Relaxed structures: Fm-3m NbN(100) on P212121 BeO2H2(001)

2 cells of NbN(100) on 1 of BeO2H2(001), with [010] along [100]; the film is strained by +3.6% and +0.6% in the plane and −0.5% along its normal. The learned potential PET-MAD placed the film on the substrate, for up to three pairs of terminations. DFT then relaxed up to 6 Å on each side of the interface, with the rest of the substrate held and the rest of the film rigid, and the same atoms of each slab alone.

The interface (10 Be, 20 H, 12 N, 12 Nb and 20 O atoms), relaxed in r2SCAN+rVV10:
74
Lattice="4.4319 0 0 0 4.5644 0 0 0 43.2" pbc="T T F"
H 3.654 2.675 6.569
O 3.87 1.785 6.856
Be 2.769 1.133 7.654
H 0.731 1.938 7.693
O 2.971 4.243 8.127
O 1.567 1.91 8.263
H 3.905 4.068 8.336
Be 2.069 3.239 9.04
H 0.985 0.481 9.431
O 0.824 4.101 9.595
O 3.033 2.744 10.266
H 3.232 1.801 10.414
Be 4.272 3.645 10.813
H 1.632 2.614 11.42
O 3.692 0.413 11.527
O 0.74 2.695 11.818
H 2.8 0.332 11.925
Be 0.158 1.366 12.53
H 1.192 4.073 12.923
O 1.395 0.455 13.074
O 3.611 1.827 13.75
H 3.408 2.773 13.901
Be 2.374 0.917 14.293
H 0.584 1.95 14.898
O 2.955 4.152 15.006
O 1.476 1.87 15.297
H 3.848 4.232 15.404
Be 2.058 3.199 16.009
H 1.024 0.491 16.401
O 0.821 4.11 16.553
O 3.037 2.737 17.228
H 3.24 1.791 17.38
Be 4.274 3.648 17.772
H 1.632 2.614 18.377
O 3.692 0.413 18.484
O 0.74 2.695 18.776
H 2.8 0.332 18.883
Be 0.159 1.364 19.493
H 1.203 4.085 19.872
O 1.403 0.464 20.027
O 3.62 1.807 20.726
H 3.443 2.75 20.896
Be 2.37 0.931 21.257
H 0.551 1.776 21.984
O 2.86 4.151 22.005
O 1.489 1.913 22.214
H 3.698 4.173 22.562
Be 1.736 3.352 22.716
O 0.544 4.035 23.391
H 0.706 0.4 23.657
N 0.43 1.376 25.398
N 2.634 3.687 25.414
Nb 2.648 1.48 25.702
Nb 0.403 3.561 25.656
N 2.631 1.249 27.719
Nb 0.414 1.574 27.681
Nb 2.648 3.545 27.686
N 0.43 3.86 27.716
Nb 0.422 3.534 29.85
N 0.423 1.272 29.852
Nb 2.642 1.572 29.875
N 2.638 3.844 29.862
Nb 0.423 1.393 32.024
N 2.639 1.393 32.024
N 0.423 3.675 32.024
Nb 2.639 3.675 32.024
N 0.426 1.411 34.176
N 2.642 3.693 34.176
Nb 2.643 1.41 34.337
Nb 0.427 3.692 34.337
Nb 0.427 1.398 36.254
Nb 2.644 3.68 36.254
N 2.645 1.4 36.521
N 0.429 3.682 36.521

The slab of P212121 BeO2H2(001) alone (10 Be, 20 H and 20 O atoms), relaxed in r2SCAN+rVV10:
50
Lattice="4.4319 0 0 0 4.5644 0 0 0 30.24" pbc="T T F"
H 3.654 2.675 6.543
O 3.87 1.785 6.831
Be 2.769 1.133 7.629
H 0.731 1.938 7.668
O 2.971 4.243 8.101
O 1.567 1.91 8.238
H 3.905 4.068 8.31
Be 2.069 3.239 9.015
H 0.985 0.481 9.405
O 0.824 4.101 9.569
O 3.033 2.744 10.241
H 3.232 1.801 10.388
Be 4.272 3.645 10.787
H 1.632 2.614 11.394
O 3.692 0.413 11.501
O 0.74 2.695 11.793
H 2.8 0.332 11.9
Be 0.158 1.366 12.505
H 1.192 4.073 12.897
O 1.395 0.455 13.049
O 3.611 1.827 13.724
H 3.408 2.773 13.876
Be 2.374 0.917 14.268
H 0.584 1.95 14.873
O 2.955 4.152 14.98
O 1.476 1.87 15.271
H 3.848 4.232 15.379
Be 2.058 3.199 15.984
H 1.024 0.491 16.376
O 0.821 4.11 16.527
O 3.037 2.737 17.203
H 3.24 1.791 17.354
Be 4.274 3.648 17.747
H 1.632 2.614 18.352
O 3.692 0.413 18.459
O 0.74 2.695 18.75
H 2.8 0.332 18.857
Be 0.159 1.365 19.466
H 1.2 4.079 19.848
O 1.394 0.457 20.013
O 3.604 1.82 20.682
H 3.446 2.764 20.858
Be 2.363 0.953 21.237
H 0.524 1.782 21.929
O 2.862 4.185 22.013
O 1.457 1.957 22.152
Be 1.662 3.408 22.627
H 3.695 4.213 22.589
O 0.562 4.062 23.428
H 0.787 0.384 23.722

The strained slab of Fm-3m NbN(100) alone (12 N and 12 Nb atoms), relaxed in r2SCAN+rVV10:
24
Lattice="4.4319 0 0 0 4.5644 0 0 0 25.6" pbc="T T F"
N 0.5 1.689 7.219
N 2.715 4 7.223
Nb 2.715 1.795 7.504
Nb 0.499 3.893 7.505
N 2.703 1.537 9.525
Nb 0.488 1.859 9.499
Nb 2.705 3.836 9.501
N 0.488 4.159 9.523
N 0.482 1.563 11.672
Nb 2.697 1.865 11.684
Nb 0.48 3.833 11.678
N 2.696 4.135 11.672
Nb 0.472 1.691 13.835
N 2.688 1.691 13.835
N 0.472 3.973 13.835
Nb 2.688 3.973 13.835
N 0.475 1.709 15.988
N 2.691 3.991 15.988
Nb 2.693 1.708 16.148
Nb 0.477 3.99 16.148
Nb 0.477 1.696 18.065
Nb 2.693 3.978 18.065
N 2.695 1.698 18.332
N 0.479 3.98 18.332

The interface (10 Be, 20 H, 12 N, 12 Nb and 20 O atoms), relaxed in r2SCAN+rVV10:
74
Lattice="4.4319 0 0 0 4.5644 0 0 0 44.8" pbc="T T F"
H 0.676 1.941 7.104
O 1.456 1.761 7.631
H 1.105 0.419 8.419
Be 1.891 2.905 8.507
O 0.988 4.099 8.867
O 3.141 2.715 9.416
H 3.413 1.787 9.541
Be 4.344 3.678 9.977
O 3.733 0.407 10.716
H 1.667 2.579 10.754
H 2.821 0.318 11.045
O 0.749 2.691 11.043
Be 0.156 1.354 11.747
H 1.192 4.073 12.138
O 1.395 0.455 12.29
O 3.611 1.827 12.965
H 3.408 2.773 13.117
Be 2.374 0.917 13.509
H 0.584 1.95 14.114
O 2.955 4.152 14.221
O 1.476 1.87 14.512
H 3.848 4.232 14.62
Be 2.058 3.199 15.225
H 1.024 0.491 15.617
O 0.821 4.11 15.768
O 3.037 2.737 16.444
H 3.24 1.791 16.595
Be 4.274 3.648 16.988
H 1.632 2.614 17.593
O 3.692 0.413 17.7
O 0.74 2.695 17.991
H 2.8 0.332 18.099
Be 0.158 1.366 18.703
H 1.192 4.073 19.096
O 1.395 0.455 19.247
O 3.611 1.827 19.923
H 3.419 2.771 20.065
Be 2.373 0.927 20.465
H 0.605 1.962 21.192
O 2.986 4.164 21.173
O 1.523 1.869 21.505
H 3.9 4.294 21.469
Be 2.18 3.148 22.235
H 1.247 0.475 22.753
O 1.029 4.099 22.913
O 3.308 2.675 23.258
H 3.374 1.795 23.719
Be 4.194 3.817 23.77
O 3.56 0.452 24.481
H 2.64 0.268 24.769
N 1.743 0.49 26.514
N 3.979 2.833 26.509
Nb 3.982 0.642 26.749
Nb 1.763 2.686 26.802
N 3.965 0.362 28.824
Nb 1.74 0.671 28.771
Nb 3.977 2.649 28.795
N 1.758 2.979 28.814
N 1.761 0.397 30.959
Nb 3.978 0.696 30.962
Nb 1.747 2.66 30.963
N 3.964 2.967 30.96
Nb 1.748 0.488 33.124
N 3.964 0.488 33.124
N 1.748 2.77 33.124
Nb 3.964 2.77 33.124
N 1.752 0.506 35.277
N 3.968 2.788 35.277
Nb 3.969 0.504 35.437
Nb 1.753 2.787 35.437
Nb 1.753 0.493 37.354
Nb 3.969 2.775 37.354
N 3.971 0.495 37.622
N 1.755 2.777 37.622

The slab of P212121 BeO2H2(001) alone (10 Be, 20 H and 20 O atoms), relaxed in r2SCAN+rVV10:
50
Lattice="4.4319 0 0 0 4.5644 0 0 0 32" pbc="T T F"
H 0.676 1.941 6.999
O 1.456 1.761 7.525
H 1.105 0.419 8.313
Be 1.891 2.905 8.402
O 0.988 4.099 8.761
O 3.141 2.715 9.311
H 3.413 1.787 9.436
Be 4.344 3.678 9.872
O 3.733 0.407 10.611
H 1.667 2.579 10.648
H 2.821 0.318 10.939
O 0.749 2.691 10.938
Be 0.156 1.354 11.642
H 1.192 4.073 12.033
O 1.395 0.455 12.184
O 3.611 1.827 12.86
H 3.408 2.773 13.011
Be 2.374 0.917 13.403
H 0.584 1.95 14.008
O 2.955 4.152 14.116
O 1.476 1.87 14.407
H 3.848 4.232 14.514
Be 2.058 3.199 15.119
H 1.024 0.491 15.512
O 0.821 4.11 15.663
O 3.037 2.737 16.338
H 3.24 1.791 16.49
Be 4.274 3.648 16.882
H 1.632 2.614 17.487
O 3.692 0.413 17.595
O 0.74 2.695 17.886
H 2.8 0.332 17.993
Be 0.158 1.366 18.598
H 1.192 4.073 18.99
O 1.395 0.455 19.142
O 3.611 1.827 19.817
H 3.405 2.769 19.957
Be 2.372 0.927 20.361
H 0.602 1.961 21.052
O 2.966 4.162 21.073
H 3.89 4.261 21.349
O 1.512 1.875 21.389
Be 2.126 3.164 22.133
H 1.195 0.499 22.558
O 0.924 4.135 22.693
O 3.206 2.749 23.241
Be 4.111 3.94 23.606
H 3.322 1.87 23.7
O 3.682 0.521 24.489
H 2.905 0.341 25.023
